Relaxed crystal structures

MoSi2O7 (P63/mmc), relaxed in r2SCAN+rVV10:
{"group": "P6_3/mmc", "cell": {"a": 5.156, "c": 13.37}, "sites": [["Mo", "2c", "1/3", "2/3", 0.25], ["Si", "4e", 0, 0, 0.1195], ["O", "2a", 0, 0, 0], ["O", "12k", 0.1711, 0.3422, 0.1586]]}

MoSi2O7 (Pnc2), relaxed in r2SCAN+rVV10:
{"group": "Pnc2", "cell": {"a": 8.811, "b": 6.192, "c": 5.087}, "sites": [["Mo", "2b", 0.5, 0, 0.495], ["Si", "4c", 0.1589, 0.1157, 0.3011], ["O", "2a", 0, 0, 0.3628], ["O", "4c", 0.1681, 0.1751, -0.0079], ["O", "4c", 0.2995, -0.0434, 0.3749], ["O", "4c", 0.4765, 0.2149, 0.7032]]}

MoSi2O7 (P4bm), relaxed in r2SCAN+rVV10:
{"group": "P4bm", "cell": {"a": 8.544, "c": 8.267}, "sites": [["Mo", "2a", 0, 0, 0.293], ["Mo", "2a", 0, 0, 0.7782], ["O", "2a", 0, 0, 0.4969], ["O", "2a", 0, 0, 0.9835], ["Si", "4c", 0.1264, 0.6264, 0.189], ["Si", "4c", 0.1258, 0.6258, 0.8004], ["O", "2b", 0.5, 0, 0.2532], ["O", "2b", 0.5, 0, 0.7355], ["O", "4c", 0.127, 0.627, -0.005], ["O", "8d", 0.2984, 0.5813, 0.2546], ["O", "8d", 0.2981, 0.5811, 0.7373]]}

MoSi2O7 (P21), relaxed in r2SCAN+rVV10:
{"group": "P2_1", "cell": {"a": 5.503, "b": 5.145, "c": 18.425, "beta": 90.04}, "sites": [["Mo", "2a", 0.2657, 0.36, 0.4018], ["Mo", "2a", 0.7444, 0.8578, 0.403], ["Si", "2a", 0.1574, 0.794, 0.9938], ["Si", "2a", 0.5096, 0.0118, 0.1155], ["Si", "2a", 0.1589, 0.2847, 0.2254], ["Si", "2a", 0.834, 0.7835, 0.2285], ["O", "2a", 0.9863, 0.5613, 0.0244], ["O", "2a", 0.3609, 0.8579, 0.0539], ["O", "2a", 0.7202, 0.189, 0.0799], ["O", "2a", 0.3387, 0.2108, 0.1599], ["O", "2a", 0.625, 0.7883, 0.1669], ["O", "2a", 0.0389, 0.5673, 0.2113], ["O", "2a", 0.9483, 0.0704, 0.2298], ["O", "2a", 0.307, 0.2832, 0.3018], ["O", "2a", 0.708, 0.733, 0.3067], ["O", "2a", 0.5471, 0.4954, 0.4195], ["O", "2a", 0.4592, 0.998, 0.4143], ["O", "2a", 0.9299, 0.1232, 0.3872], ["O", "2a", 0.0818, 0.6285, 0.3906], ["O", "2a", 0.1762, 0.2915, 0.4999]]}

MoSi2O7 (P21), relaxed in r2SCAN+rVV10:
{"group": "P2_1", "cell": {"a": 5.361, "b": 5.145, "c": 37.286, "beta": 90.11}, "sites": [["Mo", "2a", 0.2444, 0.3326, 0.3524], ["Mo", "2a", 0.727, 0.8322, 0.3558], ["Mo", "2a", 0.2605, 0.335, 0.4512], ["Mo", "2a", 0.7403, 0.8304, 0.4514], ["Si", "2a", 0.1633, 0.8345, 0.9958], ["Si", "2a", 0.4918, 1.0577, 0.0561], ["Si", "2a", 0.1471, 0.3353, 0.1078], ["Si", "2a", 0.8208, 0.835, 0.1163], ["Si", "2a", 0.4782, 0.5561, 0.1683], ["Si", "2a", 0.1325, 0.83, 0.2208], ["Si", "2a", 0.8052, 0.3292, 0.2284], ["Si", "2a", 0.491, 1.0233, 0.2817], ["O", "2a", 0.9771, 0.6093, 0.0101], ["O", "2a", 0.3863, 0.8727, 0.0246], ["O", "2a", 0.7157, 0.2407, 0.0417], ["O", "2a", 0.2682, 0.2415, 0.0704], ["O", "2a", 0.597, 0.8736, 0.0876], ["O", "2a", 0.0063, 0.6098, 0.1019], ["O", "2a", 0.9617, 0.1096, 0.1222], ["O", "2a", 0.3699, 0.3745, 0.1366], ["O", "2a", 0.7012, 0.7404, 0.1539], ["O", "2a", 0.2573, 0.7393, 0.1834], ["O", "2a", 0.5853, 0.3678, 0.1992], ["O", "2a", -0.0073, 0.1042, 0.2145], ["O", "2a", 0.9465, 0.6031, 0.2345], ["O", "2a", 0.3497, 0.8671, 0.2504], ["O", "2a", 0.6823, 0.2356, 0.2656], ["O", "2a", 0.2922, 0.1822, 0.3066], ["O", "2a", 0.6433, 0.8161, 0.3061], ["O", "2a", 0.5411, 0.473, 0.3567], ["O", "2a", 0.4463, 0.977, 0.3673], ["O", "2a", 0.9242, 0.0978, 0.3515], ["O", "2a", 0.0528, 0.5936, 0.3417], ["O", "2a", 0.1766, 0.3116, 0.4019], ["O", "2a", 0.824, 0.7487, 0.4034], ["O", "2a", 0.4505, 0.9722, 0.4427], ["O", "2a", 0.5561, 0.4667, 0.445], ["O", "2a", 0.0782, 0.604, 0.4601], ["O", "2a", 0.9324, 0.0997, 0.457], ["O", "2a", 0.3082, 0.2412, 0.5003]]}

MoSi2O7 (I212121), relaxed in r2SCAN+rVV10:
{"group": "I2_12_12_1", "cell": {"a": 11.029, "b": 11.064, "c": 4.511}, "sites": [["Mo", "4c", 0, 0.25, 0.2245], ["O", "4c", 0, 0.25, 0.5963], ["Si", "4a", 0.8362, 0, 0.25], ["Si", "4b", 0.25, 0.0855, 0], ["O", "4b", 0.25, 0.5597, 0], ["O", "4a", 0.3116, 0, 0.25], ["O", "8d", 0.0795, 0.3947, 0.1116], ["O", "8d", 0.1472, 0.169, 0.1505]]}

MoSi2O7 (Pnc2), relaxed in r2SCAN+rVV10:
{"group": "Pnc2", "cell": {"a": 8.865, "b": 6.459, "c": 5.076}, "sites": [["Mo", "2b", 0.5, 0, 0.139], ["Si", "4c", 0.1531, 0.1203, 0.2165], ["O", "2a", 0, 0, 0.285], ["O", "4c", 0.1561, 0.1796, -0.0927], ["O", "4c", 0.3014, -0.0217, 0.2741], ["O", "4c", 0.4876, 0.2061, 0.93]]}

MoSi2O7 (P21), relaxed in r2SCAN+rVV10:
{"group": "P2_1", "cell": {"a": 5.191, "b": 5.377, "c": 18.16, "beta": 93.63}, "sites": [["Mo", "2a", 0.148, 0, 0.3962], ["Mo", "2a", 0.3511, 0.9806, 0.5917], ["Si", "2a", 0.2218, 0.4173, 0.1457], ["Si", "2a", 0.2492, 0.606, 0.8359], ["Si", "2a", 0.3352, 0.4313, 0.9922], ["Si", "2a", 0.4773, 0.7597, 0.257], ["O", "2a", 0.0024, 0.7833, 0.624], ["O", "2a", 0.0154, 0.7945, 0.8142], ["O", "2a", 0.1078, 0.2931, 0.6141], ["O", "2a", 0.1397, 0.4522, 0.0585], ["O", "2a", 0.1558, 0.0121, 0.5001], ["O", "2a", 0.1864, 0.4681, 0.9122], ["O", "2a", 0.2747, 0.408, 0.7699], ["O", "2a", 0.2938, 0.6796, 0.1854], ["O", "2a", 0.3045, 0.9366, 0.3075], ["O", "2a", 0.3999, 0.6765, 0.4283], ["O", "2a", 0.4231, 0.0172, 0.6958], ["O", "2a", 0.4577, 0.1545, 0.9938], ["O", "2a", 0.4775, 0.2468, 0.1528], ["O", "2a", 0.4857, 0.6876, 0.5807]]}
